Relaxed structures from a DFT study of N on O's site in HfZrO4 (Pc); polar orthorhombic phase, Hf and Zr in alternate (001) planes, at a 4-fold site of O

They can include metastable forms, forms that only their symmetry keeps from distorting, and reference structures, such as a clean host or a free molecule. Many lattices were held, and may come from another functional. Learned potentials proposed many of the starting structures, and made any amorphous part.

A supercell with the defect (16 Hf, 1 N, 63 O and 16 Zr atoms, charge -1), relaxed in r2SCAN:
96
Lattice="10.5309 0 -0.0159 -0.0154 5.0511 10.1562 5.2654 -10.1022 -0.008" pbc="T T T"
Hf 13.342 -6.218 -0.01
Hf 5.441 -3.891 -0.008
Hf 10.71 -3.871 -0.007
O 1.415 -0.193 1.237
O 9.315 0.195 1.245
O 6.691 -5.244 1.25
O 11.956 -5.238 1.269
O 4.058 -4.867 1.267
O 9.319 -4.858 1.253
O 6.685 -0.191 1.258
O 4.051 0.19 1.255
O 5.943 -7.944 1.798
O 11.209 -7.944 1.814
O 8.58 -7.207 1.809
O 13.84 -7.213 1.813
O 5.94 -2.891 1.811
O 11.205 -2.894 1.822
O 3.307 -2.161 1.813
O 8.572 -2.162 1.807
Zr 10.371 -6.231 2.531
Zr 7.732 -3.872 2.528
Zr 13.003 -3.863 2.54
Zr 5.095 -1.188 2.542
Zr 10.363 -1.18 2.516
Zr 2.469 1.18 2.522
Zr 7.736 1.179 2.533
Zr 5.105 -6.25 2.553
O 6.48 -5.228 3.807
O 11.75 -5.242 3.813
O 3.85 -4.859 3.819
O 9.115 -4.863 3.808
O 1.228 -0.187 3.766
O 6.484 -0.188 3.809
O 3.85 0.205 3.816
O 9.121 0.178 3.798
O 7.161 -7.896 4.324
O 12.437 -7.922 4.363
O 9.81 -7.236 4.359
O 15.066 -7.233 4.36
O 7.175 -2.86 4.358
O 12.436 -2.865 4.371
O 4.549 -2.189 4.354
O 9.807 -2.186 4.358
Hf 8.062 -6.232 5.07
Hf 13.341 -6.233 5.063
Hf 5.429 -3.869 5.068
Hf 10.702 -3.876 5.073
Hf 8.065 -1.168 5.065
Hf 2.763 -1.139 5.102
Hf 10.73 1.128 5.083
Hf 5.426 1.165 5.069
O 11.939 -5.254 6.325
O 6.688 -5.224 6.324
O 9.31 -4.864 6.327
O 14.578 -4.859 6.317
O 6.666 -0.2 6.329
N 11.913 -0.191 6.332
O 4.067 0.176 6.338
O 9.255 0.231 6.319
O 5.949 -2.889 6.891
O 11.192 -2.925 6.913
O 3.327 -2.188 6.902
O 8.585 -2.154 6.872
O 0.674 2.216 6.884
O 5.938 2.154 6.892
O 3.313 2.878 6.874
O 8.557 2.908 6.911
Zr 10.354 -6.243 7.598
Zr 15.629 -6.221 7.594
Zr 7.743 -3.856 7.598
Zr 12.986 -3.87 7.599
Zr 5.095 -1.187 7.613
Zr 10.4 -1.137 7.562
Zr 2.432 1.141 7.594
Zr 7.725 1.18 7.601
O 11.744 -5.25 8.884
O 6.485 -5.233 8.875
O 9.114 -4.863 8.88
O 14.376 -4.852 8.88
O 6.491 -0.192 8.885
O 11.749 -0.195 8.928
O 3.851 0.183 8.896
O 9.129 0.201 8.879
O 7.168 -2.859 9.437
O 12.439 -2.869 9.449
O 4.532 2.857 9.444
O 9.797 2.875 9.448
O 4.535 -2.185 9.455
O 9.803 -2.188 9.457
O 1.882 2.195 9.461
O 7.163 2.183 9.451
Hf 5.428 -3.881 10.138
Hf 10.692 -3.874 10.137
Hf 8.08 -1.172 10.135
Hf 2.793 3.872 10.141
Hf 8.053 3.881 10.14

A supercell with the defect (16 Hf, 1 N, 63 O and 16 Zr atoms, charge -1), relaxed in HSE06:
96
Lattice="10.5309 0 -0.0159 -0.0154 5.0511 10.1562 5.2654 -10.1022 -0.008" pbc="T T T"
Hf 5.442 -8.927 -0.008
Hf 10.706 -8.918 -0.008
Hf 8.097 -6.228 -0.012
Hf 13.341 -6.222 -0.001
Hf 5.442 -3.886 0.001
Hf 10.711 -3.864 0.003
Hf 8.068 -1.176 -0.006
O 1.43 -0.179 1.243
O 6.706 -5.23 1.255
O 11.971 -5.224 1.277
O 4.073 -4.88 1.273
O 9.334 -4.87 1.259
O 6.7 -0.178 1.264
O 4.064 0.178 1.263
O 9.329 0.182 1.252
O 5.956 -7.927 1.786
O 11.221 -7.926 1.802
O 8.593 -7.224 1.796
O 13.853 -7.231 1.8
O 5.953 -2.874 1.798
O 11.218 -2.876 1.81
O 3.319 -2.177 1.801
O 8.584 -2.179 1.795
Zr 10.366 -6.233 2.54
Zr 7.728 -3.87 2.537
Zr 10.36 -1.181 2.528
Zr 2.465 1.183 2.534
Zr 7.731 1.182 2.542
Zr 5.101 -6.254 2.563
Zr 13 -3.858 2.553
Zr 5.091 -1.191 2.551
O 6.463 -5.216 3.808
O 11.734 -5.229 3.816
O 3.833 -4.872 3.822
O 9.098 -4.876 3.81
O 1.211 -0.172 3.769
O 6.468 -0.176 3.812
O 3.834 0.192 3.82
O 9.103 0.164 3.8
O 7.155 -7.885 4.313
O 12.428 -7.911 4.348
O 9.802 -7.247 4.343
O 15.057 -7.243 4.344
O 7.167 -2.849 4.343
O 4.542 -2.203 4.335
O 9.8 -2.197 4.345
O 12.427 -2.854 4.357
Hf 8.062 -6.237 5.081
Hf 13.34 -6.239 5.073
Hf 5.429 -3.864 5.077
Hf 10.701 -3.871 5.084
Hf 8.063 -1.173 5.075
Hf 2.76 -1.142 5.115
Hf 10.731 1.132 5.098
Hf 5.424 1.17 5.078
O 6.702 -5.21 6.33
O 11.953 -5.241 6.333
O 9.324 -4.876 6.334
O 14.592 -4.871 6.324
O 6.678 -0.188 6.335
N 11.921 -0.18 6.339
O 4.077 0.165 6.345
O 9.266 0.219 6.327
O 5.962 -2.871 6.877
O 11.206 -2.909 6.9
O 3.339 -2.202 6.889
O 8.599 -2.17 6.86
O 0.686 2.233 6.874
O 5.95 2.17 6.879
O 3.327 2.863 6.863
O 8.57 2.891 6.897
Zr 10.352 -6.246 7.609
Zr 15.625 -6.223 7.604
Zr 7.74 -3.852 7.607
Zr 12.982 -3.867 7.609
Zr 5.092 -1.189 7.622
Zr 10.401 -1.137 7.571
Zr 2.43 1.145 7.603
Zr 7.722 1.181 7.609
O 6.469 -5.219 8.877
O 11.728 -5.237 8.888
O 9.097 -4.876 8.882
O 14.36 -4.865 8.883
O 6.476 -0.18 8.886
O 11.736 -0.182 8.933
O 3.837 0.171 8.898
O 9.115 0.19 8.881
O 12.431 -2.858 9.434
O 7.16 -2.848 9.42
O 4.527 -2.196 9.439
O 9.796 -2.198 9.44
O 1.874 2.207 9.446
O 7.155 2.195 9.433
O 4.525 2.847 9.43
O 9.789 2.864 9.433
Hf 2.793 3.867 10.151

A supercell with the defect (16 Hf, 1 N, 63 O and 16 Zr atoms, charge -1), relaxed in PBEsol:
96
Lattice="10.5309 0 -0.0159 -0.0154 5.0511 10.1562 5.2654 -10.1022 -0.008" pbc="T T T"
Hf 13.343 -6.22 -0.011
Hf 5.442 -3.891 -0.009
Hf 10.71 -3.87 -0.008
O 1.415 -0.192 1.245
O 6.69 -5.243 1.258
O 11.955 -5.237 1.275
O 4.058 -4.868 1.274
O 9.319 -4.858 1.26
O 6.685 -0.19 1.266
O 4.051 0.189 1.263
O 9.315 0.194 1.253
O 5.948 -7.939 1.794
O 11.214 -7.939 1.811
O 8.585 -7.212 1.805
O 13.845 -7.218 1.81
O 5.945 -2.887 1.808
O 11.21 -2.889 1.818
O 3.311 -2.165 1.81
O 8.576 -2.166 1.803
Zr 10.368 -6.23 2.53
Zr 7.729 -3.873 2.527
Zr 13 -3.864 2.539
Zr 5.093 -1.187 2.541
Zr 10.361 -1.179 2.517
Zr 2.467 1.179 2.522
Zr 7.733 1.178 2.532
Zr 5.103 -6.249 2.552
O 6.478 -5.229 3.811
O 11.748 -5.242 3.816
O 3.848 -4.858 3.822
O 9.112 -4.863 3.812
O 1.226 -0.188 3.77
O 6.482 -0.189 3.813
O 3.847 0.205 3.82
O 9.119 0.179 3.802
O 7.162 -7.899 4.318
O 4.549 -2.186 4.349
O 12.437 -7.924 4.357
O 9.81 -7.234 4.352
O 15.067 -7.231 4.355
O 7.175 -2.862 4.352
O 12.437 -2.867 4.364
O 9.807 -2.185 4.351
Hf 8.063 -6.234 5.07
Hf 13.342 -6.234 5.062
Hf 5.429 -3.869 5.067
Hf 10.702 -3.876 5.072
Hf 8.065 -1.168 5.064
Hf 2.763 -1.139 5.102
Hf 10.731 1.126 5.083
Hf 5.426 1.166 5.069
O 11.938 -5.253 6.333
O 6.687 -5.223 6.331
O 9.309 -4.865 6.335
O 14.577 -4.859 6.325
O 6.665 -0.199 6.337
N 11.911 -0.192 6.338
O 4.064 0.176 6.347
O 9.255 0.23 6.327
O 5.953 -2.884 6.887
O 11.196 -2.92 6.909
O 3.33 -2.19 6.9
O 8.59 -2.159 6.868
O 0.68 2.22 6.88
O 5.943 2.158 6.888
O 3.318 2.873 6.872
O 8.562 2.903 6.907
Zr 10.35 -6.241 7.598
Zr 15.627 -6.22 7.592
Zr 7.739 -3.857 7.597
Zr 12.982 -3.871 7.598
Zr 5.092 -1.186 7.612
Zr 10.396 -1.135 7.561
Zr 2.429 1.138 7.595
Zr 7.722 1.18 7.601
O 11.741 -5.25 8.888
O 6.483 -5.234 8.879
O 9.111 -4.863 8.884
O 14.374 -4.851 8.883
O 6.488 -0.193 8.889
O 11.747 -0.195 8.93
O 3.849 0.184 8.899
O 9.127 0.202 8.882
O 7.168 -2.861 9.43
O 12.439 -2.872 9.443
O 4.535 -2.183 9.449
O 9.803 -2.186 9.45
O 7.163 2.181 9.444
O 4.532 2.859 9.439
O 9.796 2.876 9.44
O 1.882 2.192 9.455
Hf 5.428 -3.881 10.137
Hf 10.692 -3.873 10.137
Hf 8.081 -1.173 10.135
Hf 2.794 3.872 10.141
Hf 8.054 3.881 10.139

A supercell with the defect (16 Hf, 1 N, 63 O and 16 Zr atoms, charge -1), relaxed in RPBE:
96
Lattice="10.5309 0 -0.0159 -0.0154 5.0511 10.1562 5.2654 -10.1022 -0.008" pbc="T T T"
Hf 13.344 -6.22 -0.02
O 6.673 -5.26 1.248
O 9.302 -4.844 1.248
O 1.398 -0.208 1.234
O 9.298 0.208 1.24
O 11.939 -5.252 1.263
O 4.041 -4.854 1.264
O 6.668 -0.206 1.254
O 4.035 0.201 1.25
O 5.931 -7.957 1.817
O 11.197 -7.957 1.834
O 8.568 -7.196 1.828
O 13.828 -7.202 1.834
O 5.928 -2.904 1.832
O 11.193 -2.907 1.842
O 3.295 -2.15 1.833
O 8.56 -2.15 1.827
Zr 5.102 -6.247 2.542
Zr 10.366 -6.228 2.518
Zr 7.728 -3.877 2.516
Zr 12.998 -3.868 2.528
Zr 5.091 -1.184 2.531
Zr 10.36 -1.176 2.503
Zr 2.465 1.176 2.51
Zr 7.731 1.173 2.52
O 11.763 -5.259 3.802
O 6.492 -5.244 3.797
O 3.862 -4.843 3.808
O 9.127 -4.847 3.798
O 1.241 -0.206 3.758
O 6.497 -0.205 3.799
O 3.861 0.22 3.805
O 9.134 0.195 3.787
O 7.181 -7.919 4.336
O 9.829 -7.214 4.373
O 15.088 -7.211 4.377
O 7.195 -2.883 4.374
O 12.458 -2.889 4.386
O 4.568 -2.164 4.373
O 9.827 -2.164 4.372
O 7.192 2.157 4.386
Hf 8.063 -6.232 5.059
Hf 13.342 -6.233 5.053
Hf 5.429 -3.87 5.057
Hf 10.702 -3.878 5.061
Hf 8.067 -1.167 5.054
Hf 2.761 -1.138 5.092
Hf 10.731 1.124 5.072
Hf 5.427 1.163 5.058
O 11.921 -5.267 6.32
O 6.67 -5.238 6.32
O 9.293 -4.85 6.322
O 14.56 -4.845 6.313
O 6.651 -0.214 6.325
N 11.901 -0.202 6.327
O 4.051 0.19 6.335
O 9.243 0.243 6.314
O 5.936 -2.901 6.911
O 11.18 -2.935 6.931
O 3.314 -2.174 6.926
O 8.574 -2.142 6.891
O 5.927 2.142 6.911
O 0.663 2.202 6.905
O 3.301 2.889 6.893
O 8.546 2.919 6.931
Zr 10.348 -6.24 7.585
Zr 15.626 -6.216 7.581
Zr 7.738 -3.859 7.586
Zr 12.98 -3.876 7.586
Zr 5.09 -1.183 7.601
Zr 10.398 -1.134 7.551
Zr 2.428 1.136 7.583
Zr 7.721 1.176 7.591
O 6.497 -5.251 8.865
O 11.754 -5.267 8.873
O 9.125 -4.848 8.869
O 14.387 -4.836 8.869
O 6.501 -0.209 8.875
O 11.76 -0.211 8.915
O 3.862 0.199 8.886
O 9.14 0.217 8.867
O 7.188 -2.883 9.452
O 12.458 -2.893 9.464
O 4.555 -2.162 9.471
O 9.823 -2.165 9.473
O 1.904 2.17 9.476
O 7.183 2.159 9.467
O 4.551 2.878 9.458
O 9.817 2.897 9.463
Hf 5.428 -3.883 10.126
Hf 10.692 -3.876 10.127
Hf 8.08 -1.171 10.125
Hf 5.425 1.158 10.138
Hf 10.695 1.178 10.138
Hf 2.794 3.873 10.13
Hf 8.054 3.882 10.129
